Relaxed point defects in CaAl2O4 (Pnma)

Each is one defect in a periodic cell, named by the atoms that it adds and removes. Nearby atoms may have rearranged, and its site needn't be the most stable one. Unless it was free, the lattice is the bulk crystal's, which may come from another functional.

One interstitial Ag atom (AgAl32Ca16O64, charge +1), relaxed in r2SCAN:
113
Lattice="-8.9078 -5.7339 0 8.9078 -5.7339 0 0 -5.7339 10.3129" pbc="T T T"
O 1.08 -9.36 0.187
O -7.906 -6.47 0.194
O 1.182 -6.469 0.169
O 1.041 -3.593 0.197
Ag -2.266 -6.848 0.448
O 3.775 -9.328 0.745
O 3.813 -6.466 0.748
O 3.741 -3.61 0.738
O -5.21 -6.497 0.759
Al -0.666 -9.356 1.019
Al 5.045 -7.891 1.147
Al 8.174 -6.458 1.052
Al 5.047 -5.043 1.136
Al -0.717 -3.568 1.063
Al -0.222 -6.346 1.199
Al -4.155 -7.973 1.338
Al -4.032 -4.977 1.292
Ca 2.107 -10.777 1.627
O -2.669 -9.307 1.611
Ca -6.859 -7.892 1.635
Ca 2.246 -7.933 1.632
O 6.291 -6.457 1.581
O -2.636 -3.603 1.608
Ca 2.265 -4.998 1.652
O -3.104 -6.348 2.149
O -0.228 -10.747 2.214
O -0.145 -7.873 2.181
O -0.237 -2.154 2.227
O -0.121 -4.957 2.265
O 4.236 -7.888 2.939
O 4.237 -5.022 2.941
O -4.851 -7.944 3.003
O -4.869 -4.956 2.986
O 1.783 -12.19 3.601
Ca -2.295 -10.745 3.554
O 1.791 -9.301 3.602
Ca -2.299 -7.881 3.611
Ca 6.613 -7.885 3.56
O 1.833 -6.453 3.566
O 1.81 -3.596 3.619
Ca -2.28 -4.986 3.664
Al 0.549 -10.743 4.014
Al -8.355 -7.888 4.031
Al 0.579 -7.887 4.03
Al -5.217 -9.335 4.146
Al 3.685 -9.308 4.128
Al 3.741 -6.458 4.094
Al -5.227 -6.443 4.129
Al 0.597 -5.01 4.05
O -0.683 -12.185 4.398
O -0.678 -9.309 4.4
O -0.658 -6.455 4.401
O -0.662 -3.577 4.428
O 5.467 -6.456 4.95
O -3.456 -9.319 4.964
O 5.443 -9.316 4.968
O -3.472 -6.454 4.979
O -5.477 -10.766 5.36
O 3.419 -10.754 5.403
O -5.477 -7.893 5.411
O 3.424 -7.88 5.357
O 0.711 -13.618 5.899
O 0.697 -10.749 5.887
O 0.69 -7.888 5.903
O 0.704 -5.037 5.901
Al -0.475 -12.189 6.234
Al 5.156 -10.764 6.229
Al -3.744 -10.748 6.187
Al -3.735 -7.891 6.238
Al 5.156 -7.902 6.191
Al -0.545 -9.312 6.287
Al 8.389 -9.332 6.296
Al -0.538 -6.46 6.299
O -1.786 -13.64 6.681
O -1.79 -10.739 6.667
O -1.808 -7.893 6.726
O -1.802 -5.029 6.71
Ca 2.32 -12.189 6.788
Ca -6.592 -9.338 6.783
Ca 2.291 -9.319 6.774
Ca 2.303 -6.462 6.782
O -4.217 -12.187 7.353
O 4.701 -12.196 7.407
O -4.196 -9.35 7.4
O 4.685 -9.326 7.375
O 0.294 -15.1 8.051
O 0.273 -12.19 8.077
O 0.234 -9.33 8.085
O 0.235 -6.469 8.089
Ca -2.133 -12.163 8.344
Ca 6.746 -9.37 8.648
O 2.68 -13.645 8.728
O -6.235 -10.779 8.741
O 2.665 -10.756 8.729
Ca -2.139 -9.344 8.727
O 2.636 -7.9 8.724
Ca -2.141 -6.477 8.692
Al 0.812 -13.674 9.193
Al -5.006 -12.207 9.188
Al 3.933 -12.204 9.178
Al -8.159 -10.78 9.244
Al 0.786 -10.741 9.222
Al -4.974 -9.353 9.178
Al 3.906 -9.332 9.156
Al 0.737 -7.897 9.247
O -3.804 -13.639 9.524
O -3.742 -10.807 9.629
O 5.154 -10.758 9.576
O -3.742 -7.914 9.581
O -0.872 -13.805 9.94
O -0.911 -10.771 10.136
O 7.899 -10.774 10.107
O -1.014 -7.907 10.117

One interstitial Ag atom (AgAl32Ca16O64, charge +3), loosely relaxed in r2SCAN:
113
Lattice="-8.9078 -5.7339 0 8.9078 -5.7339 0 0 -5.7339 10.3129" pbc="T T T"
O -7.614 -6.425 0.039
O 0.995 -9.326 0.197
O 0.974 -6.443 0.226
O 1.036 -3.577 0.193
O 3.727 -9.33 0.753
O 3.733 -6.464 0.768
O 3.725 -3.61 0.872
Al -0.719 -9.305 1.091
O -5.072 -6.528 1.143
Al -0.735 -6.45 1.11
Al 8.05 -6.436 1.129
Al -0.71 -3.573 1.079
Al -3.848 -7.942 1.247
Al 4.952 -7.895 1.175
Al 4.983 -5.063 1.23
Al -3.856 -4.977 1.271
O -2.638 -9.349 1.6
Ca 2.123 -7.879 1.623
O 6.233 -6.457 1.602
O -2.615 -6.447 1.622
O -2.643 -3.562 1.583
Ca -6.79 -7.923 1.738
Ca 2.107 -5.053 1.69
Ca 2.102 -10.69 1.804
O -0.227 -10.768 2.23
O -0.229 -4.992 2.247
O -0.216 -2.109 2.218
O -0.224 -7.888 2.255
O 4.205 -7.888 2.943
O -4.64 -7.903 3.006
O -4.664 -4.979 2.998
O 4.215 -5.019 2.958
Ca 6.639 -7.88 3.484
O 1.815 -12.17 3.636
Ca -2.287 -10.716 3.564
Ca -2.28 -7.87 3.606
O 1.806 -6.44 3.633
Ca -2.272 -5.013 3.591
O 1.808 -3.568 3.641
O 1.806 -9.307 3.651
Al 0.544 -7.872 4.043
Al 0.533 -4.994 4.048
Al 0.521 -10.75 4.081
Al -5.161 -9.316 4.125
Al 3.734 -9.297 4.123
Al -8.372 -7.856 4.07
Al -5.156 -6.44 4.143
Al 3.73 -6.438 4.09
O -0.7 -12.17 4.429
O -0.689 -9.314 4.44
O -0.689 -6.436 4.437
O -0.695 -3.551 4.425
O 5.498 -9.313 4.945
O 5.502 -6.422 4.87
O -3.426 -9.299 4.985
O -3.423 -6.434 4.993
O -5.444 -10.738 5.371
O 3.464 -10.726 5.401
O -5.453 -7.852 5.38
O 3.479 -7.86 5.377
O 0.654 -13.581 5.927
O 0.655 -10.752 5.936
O 0.661 -7.874 5.924
O 0.637 -4.982 5.922
Al 5.328 -7.844 5.99
Al 5.193 -10.752 6.217
Al -3.699 -10.697 6.19
Al -3.73 -7.858 6.238
Al -0.576 -12.166 6.327
Al -0.587 -9.307 6.32
Al 8.317 -9.285 6.315
Al -0.593 -6.438 6.312
O -1.835 -13.594 6.721
Ca 2.239 -9.344 6.688
Ca -6.647 -9.239 6.651
Ca 2.218 -6.384 6.665
Ca 2.279 -12.171 6.783
O -1.837 -10.733 6.754
O -1.833 -7.868 6.762
O -1.852 -4.994 6.762
O -4.111 -12.188 7.256
O 4.676 -12.152 7.418
O -4.214 -9.303 7.407
O 4.704 -9.191 7.399
O 0.121 -14.995 8.099
O 0.177 -12.172 8.123
O 0.184 -9.324 8.107
O 0.204 -6.447 8.094
Al 4.276 -7.692 8.241
O -6.486 -10.496 8.462
O 2.633 -8.107 8.636
O 2.62 -13.584 8.744
Ca -2.17 -9.298 8.713
Ca -2.185 -6.45 8.706
Ca -2.137 -12.143 8.776
O 2.576 -10.84 8.771
Ca 6.746 -9.356 8.756
Al -5.027 -9.197 9.122
Al 3.881 -12.238 9.189
Al -8.293 -10.672 9.188
Al 0.673 -7.915 9.22
Al 0.685 -13.598 9.272
Al 0.671 -10.765 9.278
Al 3.677 -9.625 9.446
O 5.08 -10.776 9.63
O -3.775 -7.882 9.604
O -3.755 -13.71 9.674
O -3.877 -10.759 9.65
Ag -5.703 -11.68 9.781
O -1.05 -13.62 10.155
O 7.906 -10.804 10.151
O -1.055 -10.716 10.15
O -0.966 -7.82 10.151

One interstitial Ag atom (AgAl32Ca16O64, charge -1), loosely relaxed in r2SCAN:
113
Lattice="-8.9078 -5.7339 0 8.9078 -5.7339 0 0 -5.7339 10.3129" pbc="T T T"
O 0.878 -3.574 0.082
O 0.877 -0.699 0.083
O 1.031 -9.332 0.201
O 1.031 -6.409 0.201
Ca 2.403 -2.136 0.442
O 3.734 -9.318 0.721
O -5.003 -6.377 0.682
O 3.734 -6.422 0.721
O 3.904 -3.629 0.683
Al -0.693 -9.313 1.068
Al 4.951 -7.87 1.106
Al -0.693 -6.427 1.068
Al 8.113 -6.435 1.065
Al -3.897 -4.972 1.12
Al 5.011 -5.033 1.12
Al -0.794 -3.571 1.066
Al -3.782 -7.869 1.173
O 6.203 -6.417 1.538
O -2.704 -3.589 1.539
O -2.575 -9.315 1.572
Ca 2.15 -7.871 1.614
O -2.573 -6.425 1.572
Ca 2.144 -10.893 1.721
Ca 2.145 -4.85 1.719
O -0.217 -10.757 2.239
O -0.201 -7.87 2.229
O -0.216 -4.983 2.239
O -0.591 -2.135 2.208
Ag -6.699 -7.874 2.815
O 4.204 -7.87 2.926
O -4.417 -7.868 2.973
O -4.645 -4.982 2.951
O 4.263 -5.025 2.952
Ca -2.286 -10.736 3.52
Ca 6.485 -7.87 3.5
Ca -2.285 -5.003 3.521
O 1.827 -9.248 3.615
Ca -2.232 -7.87 3.569
O 1.827 -6.492 3.615
O 1.937 -11.811 4.048
Al -8.64 -7.868 4.003
Al 0.59 -7.87 4.023
Al 0.566 -10.683 4.095
Al 3.734 -9.291 4.12
Al 3.734 -6.449 4.121
Al 0.566 -5.057 4.095
O 1.94 -3.932 4.054
Al -5.081 -9.378 4.156
Al -5.081 -6.364 4.155
O -0.737 -12.134 4.44
O -0.675 -9.298 4.423
O -0.675 -6.442 4.423
O -0.736 -3.606 4.44
O 5.511 -6.457 4.95
O -3.376 -9.332 4.986
O 5.51 -9.283 4.95
O -3.376 -6.407 4.987
O -5.384 -7.87 5.348
O -5.356 -10.819 5.445
O 3.55 -10.657 5.444
O 3.471 -7.87 5.382
O 0.625 -13.604 5.888
O 0.679 -7.87 5.913
O 0.63 -10.693 5.976
O 0.63 -5.048 5.976
Al -3.675 -10.757 6.231
Al 5.232 -10.717 6.231
Al -3.713 -7.87 6.226
Al 5.229 -7.87 6.21
Al -0.562 -12.163 6.318
Al -0.575 -9.297 6.303
Al 8.345 -9.312 6.318
Al -0.575 -6.443 6.304
Ca 2.283 -12.16 6.642
Ca -6.626 -9.315 6.64
O -1.827 -7.871 6.729
O -1.8 -13.604 6.759
O -1.822 -10.742 6.754
Ca 2.298 -9.293 6.771
Ca 2.297 -6.448 6.771
O -1.822 -4.999 6.755
O -4.127 -12.176 7.378
O 4.682 -12.175 7.373
O -4.226 -9.298 7.373
O 4.78 -9.296 7.378
O 0.233 -15.037 8.095
O 0.233 -12.172 8.095
O 0.142 -9.298 8.06
O 0.142 -6.444 8.061
O 2.786 -7.87 8.587
O 2.614 -13.604 8.698
Ca -2.096 -12.178 8.718
O -6.256 -10.756 8.695
O 2.652 -10.718 8.695
Ca -2.222 -9.317 8.68
Ca 6.811 -9.296 8.718
Ca -2.222 -6.424 8.679
Al 3.859 -12.177 9.143
Al -4.861 -12.115 9.069
Al 4.045 -9.359 9.069
Al -5.049 -9.297 9.143
Al 0.706 -10.752 9.244
Al -8.202 -10.723 9.244
Al 0.388 -7.871 9.155
Al 0.752 -13.604 9.255
O 5.166 -10.774 9.526
O -3.741 -10.7 9.526
O -3.696 -13.604 9.568
O -3.822 -7.87 9.551
O -0.974 -13.604 10.123
O -1.049 -10.752 10.118
O 7.858 -10.722 10.117
O -1.164 -7.87 10.078

One interstitial Ag atom (AgAl32Ca16O64, charge +2, atomic moments summing to 0.9 μB), loosely relaxed in r2SCAN:
113
Lattice="-8.9078 -5.7339 0 8.9078 -5.7339 0 0 -5.7339 10.3129" pbc="T T T"
O 1.023 -9.299 0.186
O -7.865 -6.461 0.166
O 1.012 -6.478 0.178
O 1.031 -3.614 0.167
Ag -3.209 -8.304 0.633
O 3.821 -9.286 0.701
O 3.785 -6.454 0.728
O -5.167 -6.351 0.651
O 3.781 -3.648 0.675
Al -3.7 -4.707 0.89
Al -0.679 -3.574 1.04
Al -0.628 -9.401 1.127
Al 5.027 -7.816 1.13
Al 8.216 -6.471 1.052
Al -0.645 -6.43 1.074
Al 5.029 -5.087 1.193
Ca -6.762 -7.937 1.529
Ca 2.157 -10.728 1.571
Ca 2.188 -7.881 1.603
O 6.284 -6.49 1.58
Ca 2.178 -5.038 1.601
O -2.583 -3.497 1.553
O -2.631 -6.218 1.684
O -2.388 -9.61 1.87
Al -4.279 -6.657 2.076
O -0.102 -10.82 2.225
O -0.198 -7.889 2.223
O -0.189 -5.014 2.214
O -0.185 -2.169 2.202
O 4.228 -7.919 2.911
O -4.693 -5.148 2.912
O 4.214 -5.033 2.928
O -4.813 -7.876 3.083
Ca 6.623 -7.9 3.539
O 1.832 -12.214 3.61
O 1.852 -9.343 3.561
Ca -2.221 -7.97 3.632
O 1.829 -6.472 3.566
Ca -2.241 -5.004 3.632
O 1.828 -3.603 3.573
Ca -2.262 -10.832 3.667
Al 0.587 -10.789 4.007
Al -8.338 -7.908 3.999
Al 0.591 -7.899 4.008
Al 0.581 -5.034 4
Al -5.218 -9.38 4.137
Al 3.709 -9.314 4.11
Al 3.728 -6.475 4.083
Al -5.333 -6.497 4.337
O -0.657 -12.228 4.402
O -0.637 -9.354 4.401
O -0.669 -6.469 4.399
O -0.663 -3.589 4.392
O 5.439 -9.346 4.918
O -3.483 -6.48 4.946
O 5.446 -6.49 4.942
O -3.47 -9.33 4.955
O -5.493 -10.771 5.342
O 3.419 -7.903 5.334
O 3.405 -10.758 5.372
O -5.508 -7.918 5.457
O 0.692 -13.64 5.898
O 0.696 -10.786 5.896
O 0.688 -7.902 5.884
O 0.683 -5.027 5.88
Al -3.757 -10.754 6.198
Al 5.17 -10.773 6.206
Al -3.734 -7.9 6.234
Al 5.152 -7.895 6.192
Al -0.539 -12.214 6.264
Al -0.532 -9.345 6.275
Al 8.375 -9.326 6.258
Al -0.549 -6.466 6.281
O -1.82 -13.635 6.691
O -1.813 -10.767 6.679
Ca 2.274 -9.327 6.749
O -1.811 -7.898 6.692
Ca 2.273 -6.467 6.722
O -1.814 -5.03 6.677
Ca -6.635 -9.351 6.775
Ca 2.26 -12.2 6.853
O -4.278 -12.147 7.3
O 4.655 -9.365 7.316
O 4.694 -12.187 7.379
O -4.222 -9.315 7.368
O 0.22 -15.052 8.09
O 0.212 -12.212 8.097
O 0.22 -9.342 8.068
O 0.217 -6.451 8.064
Ca -2.134 -12.16 8.6
Ca 6.786 -9.366 8.564
Ca -2.116 -9.292 8.637
O 2.649 -13.617 8.736
O 2.643 -10.77 8.724
O -6.267 -10.732 8.717
O 2.596 -7.89 8.692
Ca -2.132 -6.45 8.701
Al -5.047 -12.15 9.068
Al -4.999 -9.272 9.102
Al 3.869 -9.345 9.093
O -3.857 -13.558 9.162
Al 0.76 -13.634 9.236
Al 3.943 -12.17 9.158
Al -8.185 -10.767 9.234
Al 0.719 -10.759 9.239
Al 0.728 -7.887 9.21
O -3.729 -10.724 9.46
O -3.74 -7.873 9.549
O 5.184 -10.745 9.564
O -1.034 -10.762 10.124
O 7.918 -10.753 10.122
O -0.987 -7.892 10.093
O -1.114 -13.623 10.183
